Relaxed crystal structures

PtTe2 (P-3m1), relaxed in optB86b-vdW:
{"group": "P-3m1", "cell": {"a": 4.069, "c": 5.236}, "sites": [["Pt", "1a", 0, 0, 0], ["Te", "2d", "1/3", "2/3", 0.2614]]}

Sr4Ni (Cmce), relaxed in r2SCAN+rVV10:
{"group": "Cmce", "cell": {"a": 8.428, "b": 14.849, "c": 7.015}, "sites": [["Sr", "8e", 0.25, 0.0772, 0.25], ["Sr", "8f", 0, 0.1642, 0.7745], ["Ni", "4a", 0, 0, 0]]}

Sr4Ni (Cmcm), relaxed in r2SCAN+rVV10:
{"group": "Cmcm", "cell": {"a": 4.357, "b": 47.185, "c": 4.23}, "sites": [["Sr", "4c", 0, 0.0325, 0.25], ["Sr", "4c", 0, 0.4101, 0.25], ["Sr", "4c", 0, 0.1535, 0.25], ["Sr", "4c", 0, 0.2822, 0.25], ["Ni", "4c", 0, 0.4897, 0.25]]}

Sr4Ni (Cmcm), no spin, relaxed in r2SCAN+rVV10:
{"group": "Cmcm", "cell": {"a": 4.382, "b": 46.703, "c": 4.216}, "sites": [["Sr", "4c", 0, 0.0327, 0.25], ["Sr", "4c", 0, 0.4099, 0.25], ["Sr", "4c", 0, 0.1534, 0.25], ["Sr", "4c", 0, 0.2822, 0.25], ["Ni", "4c", 0, 0.4898, 0.25]]}

Pt2Te3 (R-3m), relaxed in r2SCAN+rVV10:
{"group": "R-3m", "cell": {"a": 4.012, "c": 51.653}, "sites": [["Pt", "6c", 0, 0, 0.0514], ["Pt", "6c", 0, 0, 0.1526], ["Te", "6c", 0, 0, 0.2551], ["Te", "6c", 0, 0, 0.3584], ["Te", "6c", 0, 0, 0.4625]]}

Rb5O2 (C2/c), relaxed in r2SCAN+rVV10:
{"group": "C2/c", "cell": {"a": 23.326, "b": 7.149, "c": 6.96, "beta": 105.04}, "sites": [["Rb", "4e", 0, 0.0408, 0.25], ["Rb", "8f", 0.0606, 0.3712, 0.6358], ["Rb", "8f", 0.1653, 0.2035, 0.1808], ["O", "8f", 0.0569, 0.2588, 0.0169]]}

Rb5O2 (C2/m), relaxed in r2SCAN+rVV10:
{"group": "C2/m", "cell": {"a": 17.455, "b": 4.078, "c": 11.405, "beta": 132.23}, "sites": [["Rb", "2a", 0, 0, 0], ["Rb", "4i", 0.363, 0, 0.1181], ["Rb", "4i", 0.7696, 0, 0.2965], ["O", "4i", 0.1891, 0, 0.0886]]}

Rb7O3 (P2/m), no spin, relaxed in r2SCAN+rVV10:
{"group": "P2/m", "cell": {"a": 12.06, "b": 4.087, "c": 8.544, "beta": 91.83}, "sites": [["Rb", "1a", 0, 0, 0], ["Rb", "2n", 0.1843, 0.5, 0.3253], ["Rb", "2m", 0.4439, 0, 0.1915], ["Rb", "2n", 0.7206, 0.5, 0.0698], ["O", "2m", 0.209, 0, 0.1277], ["O", "1e", 0.5, 0.5, 0]]}
